Relaxed structures: Pnma Co2Si(001) on I4/mmm Gd2BiO2(101)

6 cells of Co2Si(001) on 4 of Gd2BiO2(101), with [1-20] along [13-1]; the film is strained by +4.3% and −0.7% in the plane and −1.1% along its normal. The learned potential PET-MAD placed the film on the substrate, for up to three pairs of terminations. DFT then relaxed up to 6 Å on each side of the interface, with the rest of the substrate held and the rest of the film rigid, and the same atoms of each slab alone.

The interface (16 Bi, 96 Co, 32 Gd, 32 O and 48 Si atoms), relaxed in r2SCAN+rVV10:
224
Lattice="-5.8231 7.029 0 -9.7052 -7.029 0 0 0 40.96" pbc="T T F"
O -9.709 -6.396 6.652
O -11.65 0.633 6.652
O -7.768 0.633 6.652
O -3.886 0.632 6.652
Gd -7.768 -5.473 7.102
Gd -9.709 1.556 7.102
Gd -5.827 1.556 7.102
Gd -1.945 1.556 7.102
Gd -11.649 -0.977 8.276
Gd -7.767 -0.977 8.276
Gd -3.885 -0.977 8.276
Gd -5.826 6.052 8.276
O -13.591 0.037 8.55
O -9.709 0.037 8.55
O -5.827 0.037 8.55
O -1.945 0.037 8.55
Bi -9.721 -3.657 9.162
Bi -5.839 -3.657 9.162
Bi -7.78 3.372 9.162
Bi -3.898 3.372 9.162
O -11.648 -0.486 10.39
O -7.766 -0.486 10.39
O -3.884 -0.486 10.39
O -5.825 6.543 10.39
Gd -13.59 0.564 10.792
Gd -9.708 0.564 10.792
Gd -5.826 0.564 10.792
Gd -1.944 0.564 10.792
Gd -11.646 -2.186 11.902
Gd -7.764 -2.186 11.902
Gd -3.882 -2.186 11.902
Gd -5.823 4.843 11.902
O -13.587 -1.102 12.214
O -9.705 -1.102 12.214
O -5.823 -1.102 12.214
O -1.941 -1.102 12.214
Bi -9.705 -4.885 13.146
Bi -11.646 2.144 13.146
Bi -7.764 2.144 13.146
Bi -3.882 2.144 13.146
O -11.646 -1.638 14.079
O -7.764 -1.638 14.079
O -3.882 -1.638 14.079
O -5.823 5.391 14.079
Gd -13.587 -0.555 14.391
Gd -9.705 -0.555 14.391
Gd -5.823 -0.555 14.391
Gd -1.941 -0.555 14.391
Gd -11.64 -3.302 15.625
Gd -7.764 -3.321 15.616
Gd -9.723 3.689 15.592
Gd -5.786 3.701 15.579
O -13.569 -2.19 15.914
O -5.83 -2.226 15.916
O -7.766 4.747 15.865
O -9.691 -2.204 15.95
Bi -10.078 -5.972 16.959
Bi -3.838 1.039 17.045
Bi -7.513 1.064 16.999
Bi -11.633 1.09 17.061
O -11.649 -2.758 17.832
O -7.743 -2.823 17.84
O -3.909 -2.781 17.802
O -5.761 4.267 17.758
Gd -7.734 5.303 17.996
Gd -9.69 -1.728 18.134
Gd -5.816 -1.653 18.066
Gd -13.547 -1.631 18.07
Gd -5.772 2.749 19.401
Gd -11.746 -4.279 19.517
Gd -7.838 -4.276 19.546
Gd -9.714 2.818 19.514
O -7.702 3.754 19.637
O -9.782 -3.336 19.799
O -3.883 3.917 19.763
O -5.828 -3.018 19.982
Bi -7.539 -0.136 20.205
Bi -5.765 6.84 20.227
Bi -11.355 0.127 20.299
Bi -3.406 -0.592 20.581
Co -7.188 4.743 21.253
Co -4.479 4.273 21.631
Si -5.99 -2.719 21.73
Co -10.207 -3.652 21.821
Co -5.546 -0.249 21.838
Co -9.168 0.85 21.797
Co -12.616 1.817 21.925
Si -9.601 -1.418 22.202
Si -13.311 -0.338 22.209
Si -1.216 1.257 22.187
Si -4.823 2.09 22.208
Si -8.389 3.095 22.218
Co -7.986 -3.237 22.705
Co -11.805 -1.957 22.793
Co -3.327 0.453 22.848
Co -10.529 2.693 22.82
Co -5.731 6.192 22.79
Co -6.943 1.488 22.892
Co -3.986 -2.031 22.979
Co -8.835 -5.532 23.224
Co -7.57 -0.874 23.16
Co -2.73 2.752 23.169
Co -6.266 3.78 23.246
Co -11.099 0.309 23.272
Si -7.744 5.511 23.848
Si -4.186 4.437 23.94
Si -10.314 -3.856 24.046
Si -5.436 -0.335 24.053
Si -9.016 0.867 24.056
Si -12.564 2.057 24.138
Co -6.131 -2.7 24.252
Co -1.322 0.704 24.337
Co -9.741 -1.623 24.374
Co -13.279 -0.408 24.392
Co -4.881 1.925 24.396
Co -8.444 3.146 24.39
Co -8.351 -3.778 25.185
Co -11.932 -2.654 25.177
Co -3.462 -0.332 25.166
Co -7.054 0.851 25.206
Co -10.6 2.062 25.215
Co -5.805 5.552 25.183
Si -4.213 -2.709 25.426
Si -7.749 -1.573 25.434
Si -2.902 1.927 25.448
Si -9.069 -6.281 25.465
Si -11.321 -0.427 25.48
Si -6.48 3.099 25.487
Co -10.514 -4.584 26.244
Co -5.652 -1.07 26.25
Co -4.373 3.631 26.241
Co -9.218 0.103 26.26
Co -12.79 1.282 26.279
Co -7.94 4.809 26.251
Co -6.305 -3.404 26.674
Co -9.869 -2.248 26.711
Co -13.428 -1.079 26.709
Co -1.454 0.098 26.703
Co -5.005 1.263 26.711
Co -8.567 2.443 26.71
Si -8.409 -3.943 27.478
Si -11.967 -2.771 27.478
Si -3.556 -0.428 27.478
Si -7.114 0.743 27.478
Si -10.673 1.915 27.478
Si -5.82 5.429 27.478
Co -9.003 -6.155 27.737
Co -4.15 -2.641 27.737
Co -7.709 -1.469 27.737
Co -11.267 -0.298 27.737
Co -2.856 2.045 27.737
Co -6.415 3.217 27.737
Co -10.366 -3.938 28.648
Co -5.513 -0.424 28.648
Co -9.072 0.748 28.648
Co -12.63 1.919 28.648
Co -4.219 4.262 28.648
Co -7.778 5.434 28.648
Si -6.107 -2.636 28.906
Si -9.666 -1.465 28.906
Si -13.224 -0.293 28.906
Si -1.254 0.878 28.906
Si -4.813 2.05 28.906
Si -8.372 3.221 28.906
Co -8.209 -3.144 29.668
Co -11.767 -1.972 29.668
Co -3.356 0.371 29.668
Co -6.915 1.542 29.668
Co -10.473 2.714 29.668
Co -5.62 6.228 29.668
Co -8.854 -5.485 30.106
Co -4.001 -1.97 30.106
Co -7.56 -0.799 30.106
Co -11.118 0.373 30.106
Co -2.707 2.716 30.106
Co -6.266 3.887 30.106
Si -10.318 -3.845 30.934
Si -5.466 -0.331 30.934
Si -9.024 0.841 30.934
Si -12.583 2.012 30.934
Si -4.172 4.355 30.934
Si -7.73 5.527 30.934
Co -6.17 -2.786 31.189
Co -9.729 -1.614 31.189
Co -13.287 -0.443 31.189
Co -1.318 0.729 31.189
Co -4.876 1.901 31.189
Co -8.435 3.072 31.189
Co -8.352 -3.818 32.022
Co -11.911 -2.647 32.022
Co -3.499 -0.303 32.022
Co -7.058 0.868 32.022
Co -10.617 2.04 32.022
Co -5.764 5.554 32.022
Si -9.043 -6.231 32.252
Si -4.19 -2.716 32.252
Si -7.749 -1.545 32.252
Si -11.307 -0.373 32.252
Si -2.896 1.97 32.252
Si -6.455 3.141 32.252
Co -10.516 -4.58 33.182
Co -5.663 -1.065 33.182
Co -9.222 0.106 33.182
Co -12.78 1.278 33.182
Co -4.369 3.621 33.182
Co -7.928 4.792 33.182
Co -6.305 -3.456 33.545
Co -9.864 -2.284 33.545
Co -13.422 -1.113 33.545
Co -1.452 0.059 33.545
Co -5.011 1.23 33.545
Co -8.57 2.402 33.545
Si -8.436 -4.105 34.282
Si -11.995 -2.933 34.282
Si -3.584 -0.59 34.282
Si -7.142 0.581 34.282
Si -10.701 1.753 34.282
Si -5.848 5.267 34.282
Co -9.053 -6.379 34.407
Co -4.2 -2.864 34.407
Co -7.759 -1.693 34.407
Co -11.318 -0.521 34.407
Co -2.906 1.822 34.407
Co -6.465 2.993 34.407

The strained slab of Pnma Co2Si(001) alone (96 Co and 48 Si atoms), relaxed in r2SCAN+rVV10:
144
Lattice="-5.8231 7.029 0 -9.7052 -7.029 0 0 0 25.6" pbc="T T F"
Co -10.318 -3.797 6.525
Co -5.466 -0.282 6.525
Co -9.024 0.889 6.525
Co -12.583 2.061 6.525
Co -4.172 4.404 6.525
Co -7.73 5.575 6.525
Si -6.076 -2.567 6.677
Si -9.635 -1.396 6.677
Si -13.193 -0.224 6.677
Si -1.224 0.947 6.677
Si -4.782 2.119 6.677
Si -8.341 3.29 6.677
Co -8.2 -3.149 7.446
Co -11.759 -1.978 7.446
Co -3.348 0.366 7.446
Co -6.906 1.537 7.446
Co -10.465 2.708 7.446
Co -5.612 6.223 7.446
Co -8.849 -5.547 7.757
Co -3.996 -2.033 7.757
Co -7.555 -0.861 7.757
Co -11.114 0.311 7.757
Co -2.702 2.654 7.757
Co -6.261 3.825 7.757
Si -10.313 -3.847 8.694
Si -5.46 -0.332 8.694
Si -9.019 0.839 8.694
Si -12.577 2.011 8.694
Si -4.166 4.354 8.694
Si -7.724 5.525 8.694
Co -6.154 -2.754 8.954
Co -9.713 -1.582 8.954
Co -13.272 -0.41 8.954
Co -1.302 0.761 8.954
Co -4.861 1.932 8.954
Co -8.419 3.104 8.954
Co -8.338 -3.799 9.802
Co -11.897 -2.627 9.802
Co -3.485 -0.284 9.802
Co -7.044 0.887 9.802
Co -10.603 2.059 9.802
Co -5.75 5.574 9.802
Si -9.04 -6.246 10.043
Si -4.188 -2.732 10.043
Si -7.746 -1.56 10.043
Si -11.305 -0.389 10.043
Si -2.894 1.954 10.043
Si -6.452 3.126 10.043
Co -10.505 -4.577 10.877
Co -5.652 -1.062 10.877
Co -9.211 0.109 10.877
Co -12.77 1.281 10.877
Co -4.359 3.624 10.877
Co -7.917 4.795 10.877
Co -6.287 -3.409 11.31
Co -9.846 -2.237 11.31
Co -13.404 -1.066 11.31
Co -1.434 0.106 11.31
Co -4.993 1.277 11.31
Co -8.552 2.449 11.31
Si -8.393 -3.94 12.087
Si -11.951 -2.768 12.087
Si -3.54 -0.425 12.087
Si -7.098 0.746 12.087
Si -10.657 1.918 12.087
Si -5.804 5.432 12.087
Co -8.987 -6.152 12.345
Co -4.134 -2.638 12.345
Co -7.693 -1.466 12.345
Co -11.251 -0.295 12.345
Co -2.84 2.048 12.345
Co -6.399 3.22 12.345
Co -10.35 -3.935 13.256
Co -5.497 -0.421 13.256
Co -9.056 0.751 13.256
Co -12.614 1.922 13.256
Co -4.203 4.265 13.256
Co -7.762 5.437 13.256
Si -6.091 -2.633 13.515
Si -9.65 -1.462 13.515
Si -13.208 -0.29 13.515
Si -1.238 0.881 13.515
Si -4.797 2.053 13.515
Si -8.356 3.224 13.515
Co -8.193 -3.141 14.276
Co -11.751 -1.969 14.276
Co -3.34 0.374 14.276
Co -6.899 1.545 14.276
Co -10.457 2.717 14.276
Co -5.604 6.231 14.276
Co -8.838 -5.481 14.715
Co -3.985 -1.967 14.715
Co -7.544 -0.796 14.715
Co -11.102 0.376 14.715
Co -2.691 2.719 14.715
Co -6.25 3.89 14.715
Si -10.302 -3.842 15.543
Si -5.45 -0.328 15.543
Si -9.008 0.844 15.543
Si -12.567 2.015 15.543
Si -4.156 4.358 15.543
Si -7.714 5.53 15.543
Co -6.154 -2.783 15.798
Co -9.713 -1.611 15.798
Co -13.272 -0.44 15.798
Co -1.302 0.732 15.798
Co -4.86 1.904 15.798
Co -8.419 3.075 15.798
Co -8.336 -3.815 16.631
Co -11.895 -2.643 16.631
Co -3.483 -0.301 16.631
Co -7.042 0.871 16.631
Co -10.601 2.043 16.631
Co -5.748 5.557 16.631
Si -9.027 -6.228 16.861
Si -4.174 -2.713 16.861
Si -7.733 -1.542 16.861
Si -11.291 -0.37 16.861
Si -2.88 1.973 16.861
Si -6.439 3.144 16.861
Co -10.5 -4.577 17.79
Co -5.647 -1.062 17.79
Co -9.206 0.109 17.79
Co -12.764 1.281 17.79
Co -4.353 3.624 17.79
Co -7.912 4.795 17.79
Co -6.289 -3.453 18.153
Co -9.848 -2.281 18.153
Co -13.406 -1.11 18.153
Co -1.436 0.062 18.153
Co -4.995 1.233 18.153
Co -8.554 2.405 18.153
Si -8.42 -4.102 18.89
Si -11.979 -2.93 18.89
Si -3.568 -0.587 18.89
Si -7.126 0.584 18.89
Si -10.685 1.756 18.89
Si -5.832 5.27 18.89
Co -9.037 -6.376 19.016
Co -4.185 -2.861 19.016
Co -7.743 -1.69 19.016
Co -11.302 -0.518 19.016
Co -2.891 1.825 19.016
Co -6.449 2.996 19.016

The interface (16 Bi, 96 Co, 32 Gd, 32 O and 48 Si atoms), relaxed in r2SCAN+rVV10:
224
Lattice="-5.8231 7.029 0 -9.7052 -7.029 0 0 0 40.32" pbc="T T F"
Bi -9.711 -3.039 6.637
Bi -5.829 -3.039 6.637
Bi -7.77 3.99 6.637
Bi -3.888 3.99 6.637
O -9.709 -6.624 6.78
O -11.65 0.404 6.78
O -7.768 0.405 6.78
O -3.886 0.405 6.78
Gd -13.594 1.353 7.056
Gd -9.711 1.353 7.056
Gd -5.829 1.353 7.056
Gd -1.947 1.353 7.056
Gd -11.65 -1.055 8.405
Gd -7.768 -1.055 8.405
Gd -3.886 -1.055 8.405
Gd -5.827 5.974 8.405
O -13.591 0.004 8.737
O -9.709 0.004 8.737
O -5.826 0.004 8.737
O -1.944 0.004 8.737
Bi -9.701 -3.853 9.633
Bi -5.819 -3.853 9.633
Bi -7.76 3.176 9.633
Bi -3.878 3.176 9.633
O -11.648 -0.557 10.589
O -7.766 -0.557 10.589
O -3.884 -0.557 10.589
O -5.825 6.472 10.589
Gd -13.591 0.499 10.912
Gd -9.709 0.499 10.912
Gd -5.827 0.499 10.912
Gd -1.944 0.499 10.912
Gd -11.646 -2.186 12.11
Gd -7.764 -2.186 12.11
Gd -3.882 -2.186 12.11
Gd -5.823 4.843 12.11
O -13.587 -1.102 12.421
O -9.705 -1.102 12.421
O -5.823 -1.102 12.421
O -1.941 -1.102 12.421
Bi -9.705 -4.885 13.354
Bi -11.646 2.144 13.354
Bi -7.764 2.144 13.354
Bi -3.882 2.144 13.354
O -11.646 -1.638 14.287
O -7.764 -1.638 14.287
O -3.882 -1.638 14.287
O -5.823 5.391 14.287
Gd -13.587 -0.555 14.598
Gd -9.705 -0.555 14.598
Gd -5.823 -0.555 14.598
Gd -1.941 -0.555 14.598
Gd -11.635 -3.266 15.84
Gd -7.767 -3.269 15.845
Gd -9.71 3.734 15.798
Gd -5.845 3.729 15.791
O -13.6 -2.238 16.176
O -9.699 -2.17 16.175
O -5.821 -2.196 16.181
O -7.776 4.802 16.157
Bi -11.945 0.949 17.134
Bi -7.775 0.912 17.147
Bi -3.608 0.903 17.146
Bi -9.754 -6.108 17.216
O -9.71 4.179 18.038
O -5.901 4.205 18.015
O -11.57 -2.688 18.061
O -7.798 -2.749 18.079
Gd -9.682 -1.593 18.332
Gd -13.626 -1.748 18.358
Gd -5.829 -1.7 18.357
Gd -7.813 5.261 18.371
Gd -9.781 2.306 19.297
Gd -5.814 2.375 19.286
Gd -11.611 -4.479 19.418
Gd -7.794 -4.572 19.484
O -3.886 3.374 19.468
O -5.819 -3.515 19.73
O -7.795 3.413 19.985
O -9.62 -3.277 20.102
Co -8.393 0.199 21.142
Co -3.735 3.966 21.231
Co -4.915 -0.852 21.281
Co -7.067 4.816 21.255
Si -5.639 -3.285 21.417
Si -9.108 -2.223 21.447
Si -12.611 -1.032 21.41
Si -0.693 0.008 21.371
Co -11.96 1.134 21.394
Co -9.816 -4.77 21.504
Si -7.848 2.409 21.506
Si -4.279 1.266 21.575
Co -7.018 -1.579 22.144
Co -10.429 -0.475 22.103
Co -14.056 0.707 22.188
Co -2.303 1.993 22.24
Co -5.689 3.08 22.231
Co -9.366 4.389 22.183
Co -9.926 2.026 22.422
Co -7.632 -3.9 22.538
Co -2.791 -0.342 22.526
Co -6.385 0.811 22.531
Co -11.232 -2.706 22.606
Co -5.084 5.517 22.602
Si -8.463 0.319 23.379
Si -4.901 -0.857 23.478
Si -11.989 1.534 23.512
Si -3.617 3.771 23.461
Si -7.173 5.038 23.453
Si -9.723 -4.229 23.587
Co -0.63 0.563 23.595
Co -5.471 -3.131 23.702
Co -9.049 -1.959 23.714
Co -12.595 -0.738 23.674
Co -7.771 2.797 23.69
Co -4.22 1.519 23.78
Co -6.881 -0.871 24.547
Co -10.397 0.29 24.532
Co -8.149 -5.553 24.561
Co -11.73 -4.399 24.603
Co -3.308 -2.06 24.573
Co -5.585 3.815 24.581
Si -7.439 -3.103 24.816
Si -11.022 -1.92 24.82
Si -14.58 -0.723 24.794
Si -2.572 0.386 24.804
Si -6.191 1.591 24.813
Si -9.716 2.722 24.796
Co -13.12 -2.428 25.616
Co -4.702 -0.098 25.65
Co -8.261 1.079 25.612
Co -6.955 5.783 25.609
Co -9.547 -3.578 25.689
Co -11.806 2.258 25.65
Co -10.2 -5.947 26.062
Co -5.36 -2.426 26.066
Co -8.913 -1.247 26.07
Co -12.469 -0.087 26.058
Co -4.07 2.261 26.083
Co -7.619 3.43 26.069
Si -8.104 -5.416 26.847
Si -11.663 -4.245 26.847
Si -3.251 -1.902 26.847
Si -6.81 -0.73 26.847
Si -10.368 0.441 26.847
Si -5.516 3.956 26.847
Co -7.51 -3.204 27.106
Co -11.068 -2.032 27.106
Co -14.627 -0.861 27.106
Co -2.657 0.311 27.106
Co -6.216 1.482 27.106
Co -9.774 2.654 27.106
Co -9.705 -4.249 28.017
Co -4.853 -0.734 28.017
Co -8.411 0.437 28.017
Co -11.97 1.609 28.017
Co -3.558 3.952 28.017
Co -7.117 5.123 28.017
Si -5.553 -3.208 28.275
Si -9.111 -2.036 28.275
Si -12.67 -0.865 28.275
Si -0.7 0.307 28.275
Si -4.259 1.478 28.275
Si -7.817 2.65 28.275
Co -7.01 -1.529 29.037
Co -10.569 -0.358 29.037
Co -14.127 0.814 29.037
Co -2.157 1.985 29.037
Co -5.716 3.157 29.037
Co -9.274 4.328 29.037
Co -7.659 -3.874 29.475
Co -11.217 -2.703 29.475
Co -2.806 -0.36 29.475
Co -6.365 0.812 29.475
Co -9.923 1.983 29.475
Co -5.071 5.498 29.475
Si -9.753 -4.342 30.303
Si -4.9 -0.828 30.303
Si -8.459 0.344 30.303
Si -12.017 1.515 30.303
Si -3.606 3.858 30.303
Si -7.165 5.03 30.303
Co -5.489 -3.059 30.558
Co -9.048 -1.887 30.558
Co -12.607 -0.716 30.558
Co -0.637 0.456 30.558
Co -4.196 1.627 30.558
Co -7.754 2.799 30.558
Co -8.161 -5.541 31.391
Co -11.719 -4.369 31.391
Co -3.308 -2.026 31.391
Co -6.867 -0.855 31.391
Co -10.425 0.317 31.391
Co -5.572 3.831 31.391
Si -7.47 -3.128 31.621
Si -11.028 -1.957 31.621
Si -14.587 -0.785 31.621
Si -2.617 0.386 31.621
Si -6.176 1.558 31.621
Si -9.734 2.729 31.621
Co -9.555 -3.608 32.551
Co -13.114 -2.436 32.551
Co -4.702 -0.093 32.551
Co -8.261 1.078 32.551
Co -11.82 2.25 32.551
Co -6.967 5.764 32.551
Co -10.207 -5.903 32.914
Co -5.355 -2.388 32.914
Co -8.913 -1.217 32.914
Co -12.472 -0.045 32.914
Co -4.061 2.298 32.914
Co -7.619 3.469 32.914
Si -8.076 -5.254 33.651
Si -11.635 -4.082 33.651
Si -3.223 -1.739 33.651
Si -6.782 -0.568 33.651
Si -10.341 0.604 33.651
Si -5.488 4.118 33.651
Co -7.459 -2.98 33.776
Co -11.018 -1.808 33.776
Co -14.576 -0.637 33.776
Co -2.607 0.535 33.776
Co -6.165 1.706 33.776
Co -9.724 2.878 33.776

The interface (16 Bi, 96 Co, 32 Gd, 32 O and 48 Si atoms), relaxed in r2SCAN+rVV10:
224
Lattice="-5.8231 7.029 0 -9.7052 -7.029 0 0 0 40.96" pbc="T T F"
O -13.588 -0.635 6.691
O -9.705 -0.635 6.691
O -5.823 -0.635 6.691
O -1.941 -0.634 6.691
Gd -11.645 -1.586 6.757
Gd -7.762 -1.586 6.757
Gd -3.88 -1.586 6.757
Gd -5.821 5.443 6.757
Bi -9.71 -4.077 8.042
Bi -5.828 -4.077 8.042
Bi -7.769 2.952 8.042
Bi -3.887 2.952 8.042
O -11.647 -0.728 8.662
O -7.765 -0.728 8.662
O -3.883 -0.728 8.662
O -5.824 6.301 8.662
Gd -13.59 0.32 8.816
Gd -9.707 0.32 8.816
Gd -5.825 0.32 8.816
Gd -1.943 0.32 8.816
Gd -11.647 -2.233 10.318
Gd -7.765 -2.233 10.318
Gd -3.883 -2.233 10.318
Gd -5.824 4.796 10.318
O -13.588 -1.104 10.526
O -9.706 -1.104 10.526
O -5.824 -1.104 10.526
O -1.942 -1.104 10.526
Bi -9.705 -4.885 11.461
Bi -11.646 2.144 11.461
Bi -7.764 2.144 11.461
Bi -3.882 2.144 11.461
O -11.646 -1.638 12.394
O -7.764 -1.638 12.394
O -3.882 -1.638 12.394
O -5.823 5.391 12.394
Gd -13.587 -0.555 12.706
Gd -9.705 -0.555 12.706
Gd -5.823 -0.555 12.706
Gd -1.941 -0.555 12.706
Gd -11.646 -3.258 13.948
Gd -7.764 -3.258 13.948
Gd -9.705 3.771 13.948
Gd -5.823 3.771 13.948
O -13.587 -2.174 14.26
O -9.705 -2.174 14.26
O -5.823 -2.174 14.26
O -7.764 4.854 14.26
Bi -9.82 -5.911 15.043
Bi -11.462 1.122 15.124
Bi -7.571 1.102 15.285
Bi -4.16 1.093 15.314
O -11.646 -2.659 16.12
O -7.754 -2.717 16.119
O -3.873 -2.672 16.146
O -5.845 4.362 16.137
Gd -13.6 -1.552 16.379
Gd -9.694 -1.605 16.42
Gd -5.839 -1.638 16.416
Gd -7.748 5.484 16.376
Gd -7.77 -4.402 17.655
Gd -11.656 -4.279 17.715
Gd -9.651 2.795 17.787
O -9.687 -3.268 17.889
Gd -5.857 2.921 17.903
O -3.873 3.871 17.927
O -5.802 -3.243 17.997
O -7.823 3.995 18.061
Bi -9.729 -6.812 18.58
Bi -11.313 0.243 19.143
Bi -8.098 0.164 19.219
O -11.678 -3.571 19.827
O -7.849 -3.999 19.856
O -5.755 3.908 19.93
Gd -9.66 -2.653 20.039
Gd -13.446 -2.187 19.955
Bi -4.778 0.258 20.066
Gd -7.718 4.929 20.125
Gd -5.965 -2.81 20.162
O -9.604 3.497 20.182
Co -8.335 -4.75 21.697
Co -7.086 -0.242 21.708
Co -10.483 0.775 21.736
Co -11.816 -3.693 21.808
Si -9.734 3.146 21.89
Co -5.693 4.347 21.894
Si -14.732 -0.045 22.044
Co -3.435 -0.913 22.095
Si -2.684 1.204 22.118
Si -11.236 -1.315 22.213
Si -6.438 2.254 22.167
Si -7.66 -2.365 22.351
Co -6.042 -4.2 22.75
Co -1.222 -0.736 22.838
Co -5.068 0.583 22.821
Co -9.739 -3.022 22.941
Co -13.333 -1.83 22.879
Co -8.464 1.598 22.887
Co -12.637 0.465 23.131
Co -7.898 3.966 23.098
Co -10.323 -5.426 23.175
Co -5.533 -1.868 23.202
Co -9.104 -0.735 23.245
Co -4.227 2.775 23.224
Si -8.241 -4.846 23.971
Si -11.848 -3.667 24.041
Si -7.006 -0.189 24.028
Si -10.571 0.99 24.02
Si -5.717 4.513 24.084
Si -3.462 -1.507 24.185
Co -14.783 -0.26 24.34
Co -2.854 0.733 24.287
Co -9.982 3.235 24.317
Co -11.252 -1.43 24.415
Co -6.423 2.075 24.392
Co -7.704 -2.642 24.474
Co -9.884 -3.73 25.23
Co -13.442 -2.503 25.224
Co -5.048 -0.182 25.198
Co -8.606 0.989 25.221
Co -12.148 2.169 25.198
Co -7.283 5.696 25.216
Si -0.891 0.897 25.444
Si -4.426 2.028 25.448
Si -5.718 -2.627 25.479
Si -9.306 -1.461 25.505
Si -12.854 -0.251 25.459
Si -8.02 3.237 25.455
Co -2.356 2.558 26.238
Co -8.489 -5.62 26.263
Co -3.629 -2.14 26.319
Co -7.195 -0.933 26.287
Co -10.764 0.245 26.282
Co -5.904 3.743 26.271
Co -11.394 -2.134 26.727
Co -2.993 0.221 26.717
Co -6.539 1.39 26.725
Co -10.106 2.561 26.709
Co -5.246 6.086 26.713
Co -7.836 -3.304 26.751
Si -9.941 -3.823 27.499
Si -5.088 -0.309 27.499
Si -8.647 0.863 27.499
Si -12.205 2.034 27.499
Si -3.794 4.377 27.499
Si -7.353 5.549 27.499
Co -5.683 -2.521 27.757
Co -9.241 -1.35 27.757
Co -12.8 -0.178 27.757
Co -0.83 0.993 27.757
Co -4.388 2.165 27.757
Co -7.947 3.336 27.757
Co -8.34 -4.991 28.668
Co -11.898 -3.819 28.668
Co -3.487 -1.476 28.668
Co -7.046 -0.305 28.668
Co -10.604 0.867 28.668
Co -5.752 4.381 28.668
Si -7.64 -2.517 28.927
Si -11.198 -1.346 28.927
Si -14.757 -0.174 28.927
Si -2.787 0.998 28.927
Si -6.346 2.169 28.927
Si -9.904 3.341 28.927
Co -6.182 -4.196 29.688
Co -9.741 -3.024 29.688
Co -13.3 -1.853 29.688
Co -1.33 -0.681 29.688
Co -4.888 0.49 29.688
Co -8.447 1.662 29.688
Co -10.386 -5.365 30.127
Co -5.534 -1.851 30.127
Co -9.092 -0.679 30.127
Co -12.651 0.492 30.127
Co -4.24 2.835 30.127
Co -7.798 4.007 30.127
Si -8.292 -4.897 30.955
Si -11.851 -3.726 30.955
Si -3.44 -1.383 30.955
Si -6.998 -0.211 30.955
Si -10.557 0.96 30.955
Si -5.704 4.475 30.955
Co -7.703 -2.666 31.21
Co -11.261 -1.495 31.21
Co -14.82 -0.323 31.21
Co -2.85 0.848 31.21
Co -6.409 2.02 31.21
Co -9.967 3.191 31.21
Co -9.884 -3.699 32.043
Co -5.032 -0.184 32.043
Co -8.59 0.987 32.043
Co -12.149 2.159 32.043
Co -3.738 4.502 32.043
Co -7.296 5.673 32.043
Si -5.723 -2.597 32.273
Si -9.281 -1.425 32.273
Si -12.84 -0.254 32.273
Si -0.87 0.918 32.273
Si -4.428 2.089 32.273
Si -7.987 3.261 32.273
Co -8.49 -5.632 33.203
Co -3.637 -2.117 33.203
Co -7.196 -0.946 33.203
Co -10.754 0.226 33.203
Co -2.343 2.569 33.203
Co -5.902 3.74 33.203
Co -7.838 -3.337 33.565
Co -11.396 -2.165 33.565
Co -2.985 0.178 33.565
Co -6.543 1.349 33.565
Co -10.102 2.521 33.565
Co -5.249 6.036 33.565
Si -9.969 -3.986 34.303
Si -5.116 -0.471 34.303
Si -8.675 0.7 34.303
Si -12.233 1.872 34.303
Si -3.822 4.215 34.303
Si -7.381 5.386 34.303
Co -5.733 -2.745 34.428
Co -9.291 -1.573 34.428
Co -12.85 -0.402 34.428
Co -0.88 0.77 34.428
Co -4.439 1.941 34.428
Co -7.997 3.112 34.428
